Relaxed surfaces of ZrO2 (Pbca)

Miller indices refer to the conventional cell with roughly a = 5.1 Å, b = 10.1 Å, c = 5.3 Å. A slab's termination, or an adsorbate's site, needn't be the most stable one. Unless it was free, the lattice is the bulk crystal's, which may come from another functional.

A (121) slab (48 O and 24 Zr atoms), relaxed in r2SCAN:
72
Lattice="7.3333 0 0 -0.2419 12.473 0 0 0 23.4367" pbc="T T F"
O 6.095 7.766 7.589
O 5.413 0.316 7.792
O 3.302 6.475 7.811
O 4.172 9.964 7.835
O 0.902 3.519 7.989
O 0.58 10.193 8.008
O 4.495 3.745 8.086
O 2.534 0.458 8.451
O 0.634 6.002 8.531
Zr 2.499 4.856 8.615
Zr 5.859 11.051 8.558
Zr 4.434 7.853 8.692
Zr 0.351 8.131 8.715
Zr 2.488 10.799 8.733
Zr 4.431 1.786 8.764
Zr 6.438 4.609 8.843
Zr 0.996 1.746 9.047
O 2.458 8.712 9.315
O 6.323 2.506 9.368
O 2.672 2.796 9.663
O 5.256 6.053 9.699
O 6.179 9.171 9.721
O 7.062 12.351 9.701
O 4.228 11.305 9.964
O 2.539 5.474 10.53
O 1.662 10.688 10.699
O 7.145 4.431 10.78
O 0.639 7.694 10.83
O 4.563 1.407 10.859
O 4.321 8.03 11.012
O 0.888 1.763 11.15
O 4.494 3.851 11.514
Zr 2.416 8.833 11.476
Zr 6.211 2.65 11.583
Zr 4.343 5.927 11.643
Zr 0.473 12.073 11.632
Zr 2.831 2.553 11.805
Zr 6.294 8.699 11.793
O 6.143 10.776 11.922
Zr 4.427 11.976 11.854
Zr 0.888 5.793 11.96
O 2.657 0.39 12.287
O 6.316 6.596 12.424
O 6.316 0.746 12.578
O 2.664 6.932 12.607
O 1.642 3.938 12.737
O 3.492 10.195 12.657
O 0.765 9.152 12.906
O 6.409 3.322 13.473
O 3.575 2.275 13.735
O 4.458 5.455 13.715
O 5.381 8.573 13.738
O 0.632 11.83 13.773
O 0.845 5.914 14.122
O 4.314 12.12 14.068
Zr 2.55 0.407 14.39
Zr 4.199 10.017 14.594
Zr 6.448 0.368 14.673
Zr 0.816 3.827 14.704
Zr 2.953 6.495 14.721
Zr 6.203 6.773 14.745
Zr 0.805 9.771 14.822
Zr 4.778 3.575 14.879
O 2.67 8.625 14.906
O 1.011 1.696 14.986
O 2.724 4.434 15.429
O 6.142 10.881 15.351
O 2.401 11.107 15.448
O 5.466 1.837 15.645
O 6.465 4.663 15.602
O 0.002 8.152 15.625
O 4.542 6.861 15.848

A (121) slab with F added as an adsorbate (1 F, 48 O and 24 Zr atoms, net moment 1 μB), relaxed in r2SCAN with the first 43 atoms held:
73
Lattice="7.3333 0 0 -0.2419 12.473 0 0 0 23.4367" pbc="T T F"
O 6.095 7.766 6.339
O 5.413 0.316 6.542
O 3.302 6.475 6.561
O 4.172 9.964 6.585
O 0.902 3.519 6.739
O 4.495 3.745 6.836
O 0.58 10.193 6.758
O 2.534 0.458 7.201
O 0.634 6.002 7.281
Zr 5.859 11.051 7.308
Zr 2.499 4.856 7.365
Zr 4.434 7.853 7.442
Zr 4.431 1.786 7.514
Zr 0.351 8.131 7.465
Zr 2.488 10.799 7.483
Zr 6.438 4.609 7.593
Zr 0.996 1.746 7.797
O 6.323 2.506 8.118
O 2.458 8.712 8.065
O 2.672 2.796 8.413
O 5.256 6.053 8.449
O 6.179 9.171 8.471
O 7.062 12.351 8.451
O 4.228 11.305 8.714
O 2.539 5.474 9.28
O 1.662 10.688 9.449
O 7.145 4.431 9.53
O 4.563 1.407 9.609
O 0.639 7.694 9.58
O 4.321 8.03 9.762
O 0.888 1.763 9.9
Zr 2.416 8.833 10.226
Zr 6.211 2.65 10.333
O 4.494 3.851 10.264
Zr 4.343 5.927 10.393
Zr 0.473 12.073 10.382
Zr 6.294 8.699 10.543
Zr 2.831 2.553 10.555
Zr 4.427 11.976 10.604
Zr 0.888 5.793 10.71
O 6.143 10.776 10.672
O 2.657 0.39 11.037
O 6.316 6.596 11.174
O 6.314 0.754 11.321
O 2.652 6.924 11.348
O 3.52 10.157 11.407
O 1.669 3.966 11.505
O 0.783 9.13 11.682
O 6.394 3.454 12.17
O 3.692 2.278 12.422
O 4.448 5.497 12.512
O 5.416 8.545 12.509
O 0.616 11.821 12.555
O 4.343 12.105 12.836
O 0.832 5.928 12.854
Zr 2.605 0.419 13.258
Zr 4.214 10.003 13.348
Zr 6.483 0.373 13.386
Zr 0.741 3.778 13.446
Zr 2.858 6.432 13.418
Zr 6.261 6.743 13.433
O 0.948 1.739 13.458
Zr 4.733 3.533 13.638
Zr 0.699 9.816 13.58
O 2.857 8.456 13.764
O 6.164 10.812 14.101
O 2.389 10.933 14.109
O 2.675 4.418 14.165
O 5.724 1.956 14.345
O 6.393 4.772 14.34
O 0.031 8.096 14.358
O 4.49 6.862 14.715
F 3.114 1.206 14.975

A (121) slab with F added as an adsorbate (1 F, 48 O and 24 Zr atoms, net moment 1 μB), relaxed in r2SCAN with the first 43 atoms held:
73
Lattice="7.3333 0 0 -0.2419 12.473 0 0 0 23.4367" pbc="T T F"
O 6.095 7.766 6.339
O 5.413 0.316 6.542
O 3.302 6.475 6.561
O 4.172 9.964 6.585
O 0.902 3.519 6.739
O 4.495 3.745 6.836
O 0.58 10.193 6.758
O 2.534 0.458 7.201
O 0.634 6.002 7.281
Zr 5.859 11.051 7.308
Zr 2.499 4.856 7.365
Zr 4.434 7.853 7.442
Zr 4.431 1.786 7.514
Zr 0.351 8.131 7.465
Zr 2.488 10.799 7.483
Zr 6.438 4.609 7.593
Zr 0.996 1.746 7.797
O 6.323 2.506 8.118
O 2.458 8.712 8.065
O 2.672 2.796 8.413
O 5.256 6.053 8.449
O 6.179 9.171 8.471
O 7.062 12.351 8.451
O 4.228 11.305 8.714
O 2.539 5.474 9.28
O 1.662 10.688 9.449
O 7.145 4.431 9.53
O 4.563 1.407 9.609
O 0.639 7.694 9.58
O 4.321 8.03 9.762
O 0.888 1.763 9.9
Zr 2.416 8.833 10.226
Zr 6.211 2.65 10.333
O 4.494 3.851 10.264
Zr 4.343 5.927 10.393
Zr 0.473 12.073 10.382
Zr 6.294 8.699 10.543
Zr 2.831 2.553 10.555
Zr 4.427 11.976 10.604
Zr 0.888 5.793 10.71
O 6.143 10.776 10.672
O 2.657 0.39 11.037
O 6.316 6.596 11.174
O 6.32 0.76 11.348
O 2.653 6.934 11.342
O 3.507 10.18 11.386
O 1.691 4 11.484
O 0.769 9.108 11.712
O 6.398 3.466 12.169
O 3.632 2.27 12.462
O 4.451 5.517 12.505
O 5.34 8.476 12.476
O 0.631 11.775 12.474
O 0.843 5.953 12.855
O 4.309 12.14 12.876
Zr 2.511 0.351 13.158
O 1.046 1.83 13.35
Zr 4.205 10.005 13.32
Zr 0.791 3.835 13.426
Zr 2.865 6.477 13.414
Zr 6.255 6.758 13.422
Zr 6.527 0.352 13.516
Zr 4.766 3.572 13.574
Zr 0.695 9.821 13.612
O 2.819 8.468 13.797
O 6.093 10.69 13.974
O 2.416 10.951 14.095
O 2.695 4.439 14.168
O 6.408 4.77 14.334
O 5.582 1.92 14.361
O 0.007 8.106 14.368
O 4.502 6.841 14.727
F 0.389 12.462 14.954

A (121) slab (64 O and 32 Zr atoms), relaxed in r2SCAN:
96
Lattice="7.3333 0 0 -0.2419 12.473 0 0 0 26.402" pbc="T T F"
O 6.083 7.76 7.576
O 5.424 0.33 7.806
O 3.294 6.479 7.784
O 4.17 9.982 7.852
O 0.903 3.508 7.981
O 0.58 10.203 8.006
O 4.492 3.74 8.075
O 2.542 0.467 8.471
O 0.625 5.993 8.504
Zr 2.501 4.851 8.579
Zr 5.861 11.071 8.58
Zr 4.422 7.856 8.681
Zr 0.348 8.132 8.682
Zr 4.434 1.789 8.782
Zr 6.431 4.604 8.833
Zr 2.481 10.807 8.752
Zr 0.997 1.752 9.065
O 2.453 8.714 9.304
O 6.32 2.513 9.386
O 2.677 2.808 9.679
O 5.239 6.04 9.693
O 6.171 9.176 9.696
O 7.082 12.358 9.728
O 4.234 11.32 9.992
O 2.545 5.506 10.481
O 1.631 10.675 10.71
O 7.162 4.414 10.763
O 0.617 7.683 10.779
O 4.583 1.427 10.881
O 4.312 8.028 10.995
O 0.894 1.785 11.164
O 4.497 3.874 11.544
Zr 2.403 8.834 11.469
Zr 6.215 2.656 11.621
Zr 4.313 5.925 11.636
Zr 6.293 8.71 11.738
Zr 0.503 12.109 11.673
Zr 2.839 2.525 11.814
Zr 0.908 5.779 11.881
Zr 4.432 11.984 11.889
O 6.161 10.761 11.958
O 2.695 0.4 12.278
O 6.295 6.557 12.358
O 6.35 0.742 12.569
O 2.641 6.925 12.59
O 1.733 3.991 12.706
O 3.449 10.187 12.651
O 0.724 9.047 12.9
O 6.367 3.426 13.502
O 5.358 8.482 13.696
O 3.642 2.286 13.751
O 4.45 5.548 13.812
O 0.742 11.731 13.833
O 0.797 5.916 14.044
O 4.396 12.073 14.124
O 0.93 1.712 14.444
Zr 2.66 0.488 14.513
Zr 6.183 6.694 14.521
Zr 4.252 9.948 14.588
Zr 6.589 0.364 14.729
Zr 0.798 3.763 14.664
Zr 2.779 6.548 14.766
Zr 0.877 9.817 14.781
Zr 4.688 3.639 14.933
O 2.594 8.599 14.858
O 6.197 10.688 15.238
O 2.78 4.445 15.407
O 2.509 11.046 15.521
O 6.474 4.79 15.623
O -0.07 8.059 15.639
O 5.46 1.798 15.692
O 4.546 6.967 15.921
O 2.857 1.153 16.41
O 0.009 0.115 16.674
O 0.921 3.297 16.706
O 1.853 6.433 16.709
O 4.414 9.665 16.723
O 0.771 9.96 17.016
O 4.639 3.759 17.098
Zr 6.095 10.721 17.337
Zr 4.61 1.666 17.65
Zr 0.661 7.869 17.569
Zr 2.657 10.684 17.62
Zr 6.743 4.341 17.72
Zr 2.67 4.617 17.721
Zr 1.231 1.402 17.822
Zr 4.59 7.622 17.823
O 6.466 6.48 17.898
O 4.55 12.006 17.931
O 2.599 8.732 18.327
O 6.512 2.27 18.396
O 6.188 8.965 18.421
O 2.922 2.491 18.55
O 3.797 5.994 18.618
O 1.668 12.143 18.596
O 1.009 4.713 18.826

A (011) slab (48 O and 24 Zr atoms), relaxed in r2SCAN:
72
Lattice="5.0992 0 0 0 11.3856 0 0 0 28.2545" pbc="T T F"
O 0.502 0.962 7.376
O 2.461 6.404 7.498
Zr 4.313 2.242 8.15
Zr 1.415 7.996 8.053
O 2.583 9.686 8.169
O 0.104 4.065 8.309
O 0.099 9.687 8.28
O 2.705 3.646 8.478
O 4.746 7.289 8.736
Zr 3.729 5.477 8.779
Zr 1.29 11.232 8.863
O 3.075 0.965 9.081
Zr 3.902 9.141 9.753
O 0.344 1.813 9.855
O 2.133 7.854 9.903
Zr 1.354 3.663 10.057
O 0.017 5.269 10.544
O 2.582 5.339 10.562
O 0.05 10.705 10.623
O 2.582 10.567 10.793
Zr 3.776 0.913 11.127
O 3.125 2.872 11.079
O 4.559 7.981 11.407
Zr 1.24 6.807 11.464
O 0.639 3.452 12.156
Zr 3.859 4.531 12.18
Zr 1.253 10.423 12.47
O 1.926 8.487 12.574
O 2.506 0.773 12.799
O 5.068 0.846 12.889
O 2.538 6.062 13.005
O 5.081 6.124 13.133
Zr 3.814 7.868 13.403
O 4.456 9.821 13.374
Zr 1.283 2.347 13.728
O 3.205 3.395 13.753
Zr 3.816 0.093 14.526
O 1.894 10.43 14.501
O 0.643 4.004 14.88
Zr 1.285 5.957 14.851
O 0.018 7.701 15.122
O 2.561 7.763 15.249
O 0.031 1.594 15.366
O 2.594 1.667 15.456
O 3.173 5.338 15.68
Zr 3.846 3.402 15.784
Zr 1.241 9.294 16.074
O 4.461 10.373 16.098
O 0.54 5.844 16.847
Zr 3.86 7.019 16.791
Zr 1.323 1.527 17.128
O 1.975 10.953 17.176
O 2.517 3.258 17.462
O 5.049 3.12 17.632
O 2.517 8.486 17.693
O 5.083 8.556 17.711
Zr 3.745 10.162 18.198
O 4.755 0.626 18.4
O 2.966 5.971 18.351
Zr 1.198 4.684 18.501
O 2.024 1.475 19.174
Zr 3.809 2.593 19.391
O 0.354 6.536 19.518
Zr 1.37 8.348 19.476
O 2.395 10.179 19.776
O 4.995 9.76 19.946
O 5 4.139 19.974
Zr 0.786 0.197 20.105
O 2.516 4.139 20.086
Zr 3.684 5.83 20.202
O 2.638 7.421 20.756
O 4.597 1.478 20.879

A (111) slab (48 O and 24 Zr atoms), relaxed in r2SCAN:
72
Lattice="7.3333 0 0 3.5457 10.7371 0 0 0 26.796" pbc="T T F"
O 2.561 4.503 7.578
O 7.119 3.334 8.144
Zr 4.242 5.099 8.638
Zr 8.301 4.857 8.72
O 6.246 5.897 8.814
O 4.42 3.144 9.048
O 4.669 0.651 9.137
O 0.947 0.9 9.192
O 2.721 6.347 9.192
Zr 6.313 2.067 9.4
Zr 2.867 1.868 9.686
O 5.342 8.364 9.775
O 1.683 3.508 10.124
Zr 4.398 9.974 10.427
O 9.902 8.742 10.573
O 4.492 5.429 10.701
O 8.098 5.837 10.737
Zr 8.315 10.052 10.701
O 2.76 0.097 10.805
Zr 6.174 6.823 10.773
O 6.446 0.537 10.999
O 6.349 3.276 11.024
Zr 2.77 6.72 11.182
O 3.612 2.302 11.586
O 7.346 8.379 11.674
Zr 8.083 4.047 12.031
O 4.481 7.454 12.216
Zr 4.714 3.933 12.295
O 0.951 2.031 12.525
O 2.762 4.828 12.464
O 4.561 10.233 12.522
O 6.425 5.242 12.628
O 8.21 10.629 12.7
Zr 2.661 0.902 12.912
Zr 6.628 0.835 13.13
O 9.18 7.054 13.198
O 5.487 2.432 13.598
Zr 8.039 8.651 13.666
Zr 4.673 8.584 13.884
O 10.003 9.595 14.096
O 8.242 4.245 14.168
O 4.572 4.659 14.332
O 6.382 7.455 14.271
O 6.318 9.991 14.274
Zr 2.619 5.553 14.501
O 2.852 2.033 14.58
Zr 6.583 5.44 14.765
O 7.32 1.108 15.122
O 3.721 7.185 15.21
Zr 4.563 2.767 15.614
O 8.318 6.211 15.772
O 8.221 8.95 15.797
Zr 1.16 2.664 16.023
O 4.573 9.389 15.991
O 6.569 3.649 16.059
O 2.842 4.058 16.095
Zr 9.898 10.171 16.095
O 4.765 0.744 16.223
Zr 6.481 10.25 16.369
O 5.65 5.978 16.672
O 1.991 1.123 17.021
Zr 4.466 7.618 17.11
Zr 8.353 7.419 17.396
O 4.612 3.14 17.604
O 6.386 8.586 17.603
O 2.914 6.342 17.748
O 9.998 8.835 17.659
O 8.421 3.589 17.982
Zr 6.366 4.629 18.076
Zr 3.091 4.387 18.158
O 7.548 6.152 18.652
O 4.773 4.983 19.218

A (141) slab (80 O and 40 Zr atoms), relaxed in r2SCAN:
120
Lattice="7.3333 0 0 -0.4838 17.7969 0 0 0 26.818" pbc="T T F"
O 6.105 15.117 7.696
O 6.324 5.819 7.841
O 4.435 8.192 8.626
O 4.041 17.364 8.552
O 3.901 4.258 8.827
O 0.344 17.522 8.838
O 0.66 8.453 8.864
O 4.572 13.135 8.899
Zr 4.415 15.046 8.906
Zr 0.213 15.488 8.918
Zr 4.634 6.152 8.952
Zr 0.457 6.462 8.961
O 2.327 15.544 9.283
O 5.695 2.196 9.423
O 2.518 6.681 9.467
O 6.76 11.006 9.486
Zr 6.158 0.325 9.606
O 2.17 12.118 9.644
Zr 6.004 9.224 9.689
Zr 2.375 17.755 9.726
Zr 2.645 8.827 9.814
O 4.139 10.228 10.012
O 2.505 1.978 10.096
O 6.209 6.964 10.125
O 5.927 15.95 10.107
Zr 4.302 3.275 10.449
O 0.768 5.018 10.508
Zr 3.925 12.19 10.555
O 0.395 14.179 10.563
Zr 0.623 11.824 10.837
O 4.494 0.063 11.025
O 4.461 5.404 10.984
O 4.096 14.494 10.993
Zr 0.879 2.96 11.087
O 1.433 9.861 11.131
O -0.009 1.035 11.204
O 1.382 16.891 11.395
O 3.362 7.966 11.542
O 6.226 3.667 11.631
Zr 2.456 6.029 11.676
O 6.099 9.17 11.694
O 6.055 12.576 11.691
Zr 2.163 14.913 11.673
O 2.6 3.87 11.897
Zr 6.363 5.812 11.939
Zr 6.08 14.688 11.879
O 0.729 7.16 12.009
O 2.396 12.859 12.084
O 4.202 11.076 12.679
O 5.887 16.589 12.728
O 4.488 2.095 12.784
Zr 0.697 0.095 12.92
Zr 0.524 9.09 12.934
O 0.554 11.302 13.032
Zr 4.707 0.023 13.085
O 0.921 2.385 13.079
Zr 4.455 8.945 13.112
O 0.495 14.777 13.099
O 5.262 6.919 13.195
O 3.152 15.88 13.209
O -0.09 4.935 13.609
O 5.133 13.896 13.623
O 2.625 0.633 13.739
Zr 6.172 2.995 13.733
O 2.566 6.038 13.719
Zr 5.941 11.87 13.706
O 2.508 9.514 13.786
Zr 2.848 2.923 13.898
Zr 2.538 11.726 13.884
O 6.391 0.924 14.034
O 4.508 4.226 14.09
O 6.193 9.739 14.139
O 0.666 7.956 14.734
O 2.332 13.656 14.809
Zr 4.315 6.128 14.939
Zr 4.032 15.003 14.879
O 0.462 16.945 14.921
Zr 0.899 5.902 15.145
O 4.34 8.24 15.127
O 4.296 11.646 15.124
Zr 0.606 14.787 15.142
O 4.169 17.149 15.187
O -0.301 12.85 15.276
O 1.68 3.925 15.423
O 3.554 1.984 15.614
Zr 2.667 0.059 15.731
O 1.629 10.954 15.687
O 6.385 2.956 15.793
O 6.299 6.321 15.825
O 5.934 15.411 15.834
Zr 2.439 8.991 15.981
O 2.667 6.637 16.255
Zr 6.47 8.626 16.263
O 2.293 15.797 16.31
Zr 6.093 17.54 16.369
O 1.041 1.04 16.722
O 4.468 4.866 16.711
O 4.187 13.851 16.693
O 6.257 10.588 16.806
Zr 0.417 11.988 17.004
Zr 0.687 3.06 17.092
Zr 4.391 11.591 17.129
Zr 4.721 2.693 17.212
O 0.892 8.697 17.174
O 3.635 9.809 17.332
O 5.184 0.823 17.395
O 0.544 14.134 17.351
O 0.735 5.272 17.535
Zr 2.849 5.327 17.9
Zr 5.981 5.769 17.912
O 5.823 7.681 17.919
Zr 2.605 14.353 17.857
Zr 5.762 14.664 17.866
O 2.717 3.294 17.98
O 2.402 12.362 17.954
O 6.495 16.557 17.991
O 5.96 12.623 18.192
O 6.354 3.452 18.266
O 4.071 14.997 18.977
O 4.29 5.698 19.122

A (101) slab (48 O and 24 Zr atoms), relaxed in r2SCAN:
72
Lattice="7.3333 0 0 0 10.0924 0 0 0 27.8399" pbc="T T F"
O 4.426 1.753 7.543
O 0.691 10.089 8.42
Zr 6.134 1.041 8.474
O 1.6 2.757 8.479
Zr 2.844 1.24 8.581
O 4.723 9.604 8.652
O 6.281 2.844 9.313
Zr 0.865 3.805 10.043
O 2.855 4.751 10.204
O 6.549 5.112 10.243
Zr 0.774 9.012 10.208
O 3.66 2.101 10.275
O 1.662 7.258 10.306
O 2.652 9.937 10.264
O 6.353 0.341 10.419
Zr 4.776 3.895 10.408
Zr 4.683 9.109 10.57
O 6.303 7.888 10.859
O 0.893 2.229 11.299
Zr 2.639 6.229 11.781
Zr 2.629 1.215 12.01
O 0.999 4.869 12.023
O 4.633 5.36 11.96
O 5.48 2.955 12.097
Zr 6.632 6.204 12.05
O 3.681 8.013 12.086
O 0.946 9.929 12.146
O 4.632 0.293 12.246
Zr 6.582 1.254 12.372
O 2.852 2.968 13.006
O 0.908 7.253 12.962
Zr 4.571 3.924 13.781
O 5.597 7.26 13.836
O 2.733 0.285 13.926
O 6.555 4.873 13.866
O 2.948 5.331 13.914
Zr 4.49 8.968 13.885
O 0.084 2.213 14.004
Zr 1.192 3.922 13.955
O 6.46 9.919 13.974
Zr 1.11 8.971 14.059
O 2.83 8.014 14.834
O 4.773 2.207 14.877
Zr 6.432 6.301 15.468
O 1.05 5.339 15.594
O 4.735 4.882 15.694
O 0.202 8.002 15.743
Zr 6.382 1.158 15.789
O 2 2.967 15.754
Zr 3.052 6.262 15.83
O 4.683 9.915 15.817
O 1.048 0.314 15.88
Zr 3.043 1.183 16.059
O 4.788 7.275 16.541
O 6.712 2.842 16.981
Zr 0.998 4.063 17.27
O 6.662 5.387 17.421
Zr 0.905 8.942 17.432
O 4.02 2.212 17.534
O 6.466 0.066 17.597
Zr 4.907 3.965 17.632
O 3.029 4.891 17.576
O 2.021 7.147 17.565
O 2.827 9.797 17.636
Zr 4.816 8.851 17.797
O 6.734 7.89 18.527
O 0.958 4.558 19.187
Zr 2.837 6.286 19.259
O 4.99 5.043 19.42
Zr 6.881 6.087 19.366
O 4.082 7.803 19.361
O 1.255 6.799 20.297

A (131) slab (80 O and 40 Zr atoms), relaxed in r2SCAN with the first 48 atoms held:
120
Lattice="7.3333 0 0 3.3038 14.9239 0 0 0 28.483" pbc="T T F"
Zr 4.693 3.215 11.817
Zr 6.186 6.31 12.142
O 5.537 1.311 12.265
Zr 2.778 6.126 12.311
O 2.755 3.9 12.467
O 8.088 11.373 12.456
O 6.436 4.215 12.787
O 4.406 11.665 12.797
O 2.823 0.632 12.889
O 2.616 8.084 12.898
Zr 4.292 9.495 12.902
O 3.401 14.344 12.915
Zr 8.218 9.311 13.071
Zr 9.753 12.438 13.366
O 4.51 6.193 13.548
O 7.236 7.404 13.522
Zr 6.345 12.254 13.536
O 8.021 13.665 13.539
O 6.231 10.084 13.64
O 0.897 2.61 13.651
O 4.579 2.925 13.97
O 2.549 10.376 13.981
Zr 4.555 0.699 14.126
O 1.797 5.514 14.172
Zr 1.147 0.515 14.296
Zr 2.64 3.61 14.62
O 5.295 13.535 14.744
Zr 6.566 3.426 14.789
O 6.542 1.2 14.945
O 4.543 8.674 14.935
O 2.891 1.515 15.265
O 8.194 8.965 15.276
O 6.404 5.384 15.377
Zr 8.08 6.795 15.38
O 7.189 11.645 15.394
O 9.914 12.856 15.367
Zr 4.672 6.611 15.549
Zr 6.207 9.739 15.844
O 0.965 3.493 16.027
O 3.69 4.705 16
Zr 2.799 9.554 16.014
O 4.475 10.965 16.017
O 2.685 7.384 16.118
O 7.988 14.835 16.129
O 1.033 0.226 16.448
O 6.336 7.676 16.459
Zr 4.313 12.924 16.604
O 5.584 2.814 16.65
O 9.868 14.407 7.118
O 4.687 1.96 7.554
O 0.912 2.248 7.751
O 7.042 4.88 7.962
O 2.55 6.079 8.049
Zr 0.696 0.285 8.128
Zr 8.167 14.863 8.184
O 7.487 12.973 8.348
Zr 6.25 3.146 8.423
O 2.767 0.558 8.576
Zr 2.913 2.747 8.602
O 4.408 4.203 8.627
O 7.969 8.136 8.732
O 4.372 8.341 8.951
O 6.439 0.937 9.207
Zr 8.227 5.933 9.166
Zr 4.15 6.204 9.218
O 9.101 10.847 9.219
Zr 2.342 9.01 9.641
O 1.718 3.979 9.772
Zr 6.294 8.74 9.811
O 4.323 13.975 9.849
O 6.041 10.873 9.938
O 6.254 6.631 9.967
Zr 7.86 12.149 10.092
O 7.982 14.427 10.314
O 3.615 2.108 10.433
O 6.341 3.337 10.428
O 2.631 6.985 10.412
Zr 4.427 11.993 10.705
Zr 2.693 0.19 10.892
O 0.973 1.391 11.028
O 3.544 10.097 11.047
Zr 6.589 0.019 11.132
O 8.021 8.996 11.089
O 9.788 12.779 11.131
O 4.418 5.325 11.181
O 8.106 5.615 11.477
O 6.091 13.024 11.465
Zr 0.78 3.428 11.619
O 5.4 8.251 11.711
Zr 8.229 12.803 16.744
Zr 6.477 0.991 17.21
O 8.994 10.837 17.327
O 8.246 6.057 17.374
O 6.312 13.276 17.42
Zr 3.166 0.73 17.505
O 4.588 6.281 17.696
Zr 4.487 4.119 17.816
O 10.015 13.613 17.828
O 2.943 2.767 17.902
O 3.57 8.904 17.861
O 6.391 9.919 17.866
Zr 1.073 3.831 18.015
Zr 2.58 6.958 18.208
O 7.586 2.14 18.448
Zr 6.469 6.836 18.437
O 4.912 0.837 18.452
O 4.498 11.9 18.527
O 6.41 4.809 18.719
O 2.696 5.067 18.917
O 8.321 8.082 19.041
Zr 8.034 10.183 19.147
Zr 4.754 9.801 19.316
O 8.075 12.429 19.32
O 5.755 14.899 19.264
Zr 2.862 12.526 19.627
Zr 5.994 13.028 19.564
O 5.393 7.962 19.719
O 2.728 10.513 19.984
O 6.383 10.687 20.258
O 4.301 13.079 20.782

A (231) slab (96 O and 48 Zr atoms), relaxed in r2SCAN with the first 61 atoms held:
144
Lattice="11.7092 0 0 -2.5236 12.2174 0 0 0 26.9394" pbc="T T F"
O 8.389 8.016 11.245
O 0.88 1.921 11.265
O 5.541 2.908 11.292
O 1.34 9.002 11.272
Zr 1.821 7.02 11.483
Zr 2.772 1.015 11.635
O -0.124 5.99 11.646
O 5.837 5.961 11.603
O 6.016 9.324 11.742
O 10.217 3.229 11.763
Zr 4.206 4.462 11.872
O -1.28 11.7 11.856
O 4.469 11.729 11.898
Zr 2.607 10.644 11.979
O 4.717 0.488 12.535
Zr 6.578 1.574 12.454
O 10.465 0.517 12.577
Zr 4.979 7.755 12.561
O 3.169 2.894 12.691
O -1.032 8.989 12.67
O 9.31 6.227 12.787
O 3.349 6.256 12.83
Zr 6.414 11.202 12.798
Zr 7.365 5.197 12.95
O 3.644 9.31 13.141
O 7.845 3.215 13.161
O 0.797 4.201 13.188
O 8.305 10.296 13.167
Zr 8.786 8.314 13.379
Zr 9.737 2.309 13.531
O 1.092 7.255 13.499
O 6.841 7.284 13.542
O 1.272 10.617 13.638
O 5.473 4.522 13.659
O 2.248 0.805 13.794
O 8.209 0.776 13.752
Zr -0.538 5.756 13.768
Zr -2.137 11.937 13.875
Zr 1.834 2.867 14.35
O -0.027 1.782 14.431
O 5.721 1.811 14.473
Zr 0.235 9.049 14.457
O 10.134 4.187 14.586
O 5.933 10.282 14.566
Zr 4.193 0.278 14.694
O -1.395 7.549 14.726
O 4.565 7.52 14.683
Zr 2.62 6.491 14.846
O -1.1 10.603 15.037
O 3.101 4.508 15.057
O 7.762 5.495 15.084
O 3.561 11.589 15.063
Zr 4.042 9.607 15.275
Zr 4.992 3.602 15.427
O 8.057 8.548 15.395
O 2.097 8.577 15.437
O 8.237 11.911 15.534
O 3.465 2.07 15.648
O 0.729 5.816 15.555
O 9.213 2.099 15.69
Zr 6.427 7.049 15.664
O 3.498 0.379 7.538
O 3.906 3.342 7.842
O 3.809 6.745 7.979
O 2.312 9.266 7.97
Zr 2.302 1.842 8.319
Zr 0.605 8.213 8.443
Zr 1.752 11.238 8.708
O 1.393 3.674 8.829
Zr 2.997 5.073 8.793
O 0.039 10.08 8.781
O 5.6 10.13 8.787
O 5.941 0.652 8.891
O 7.123 3.712 8.874
O 1.051 0.55 9.038
O 8.473 6.429 8.981
Zr 4.198 8.473 8.968
Zr 5.38 2.675 9.167
O 1.519 6.745 9.327
O 6.125 7.713 9.344
O 10.173 1.652 9.425
Zr 6.763 5.739 9.635
O 10.509 4.602 9.7
O 4.727 4.719 9.78
O -0.867 7.982 9.797
Zr 4.948 11.805 9.835
O 3.488 1.905 9.949
Zr 9.018 3.135 10.007
O 9.107 10.381 9.997
O 3.377 10.455 9.989
Zr 7.279 9.353 10.121
Zr 11.319 0.307 10.451
Zr 9.71 6.416 10.609
O 6.883 11.427 10.618
O 0.971 11.469 10.648
O 7.787 1.596 10.737
O 3.734 7.737 10.771
Zr -0.707 9.948 10.842
Zr 0.382 3.916 10.905
O 2.383 4.927 10.857
O 8.089 4.917 11
Zr 7.34 1.042 15.675
Zr 8.905 4.161 16.333
O 1.104 3.051 16.389
O 6.902 3.072 16.366
O 1.134 11.663 16.428
Zr 9.602 7.838 16.643
O -0.222 8.796 16.601
Zr 7.232 10.34 16.566
Zr 11.092 1.541 16.712
O 5.563 8.798 16.671
O 5.714 11.76 16.693
O 5.602 5.62 16.907
O 10.037 5.869 16.933
O 3.008 6.636 16.978
O 3.268 9.891 17.213
Zr -0.744 10.859 17.16
Zr 0.298 4.958 17.322
O 1.239 0.639 17.402
O 9.169 9.834 17.424
O 6.291 0.883 17.546
O 4.42 3.485 17.472
O 10.564 3.458 17.468
O 7.733 7.237 17.503
Zr 2.676 2.295 17.624
Zr 1.615 8.247 17.721
O 10.063 0.68 18.169
O 7.877 4.374 18.272
Zr 3.866 5.378 18.288
O 0.574 6.666 18.329
Zr 2.293 11.608 18.274
Zr 6.42 2.881 18.493
O 2.171 4.192 18.475
O 0.719 10.275 18.511
Zr 4.61 9.144 18.6
O 6.433 10.281 18.628
Zr 8.182 0.051 18.689
Zr 6.793 6.014 18.72
O 3.817 1.073 18.769
O 5.131 7.101 19.076
O 2.835 8.374 19.24
O 3.993 11.071 19.373
O 5.523 4.523 19.466
O 7.569 1.785 19.598
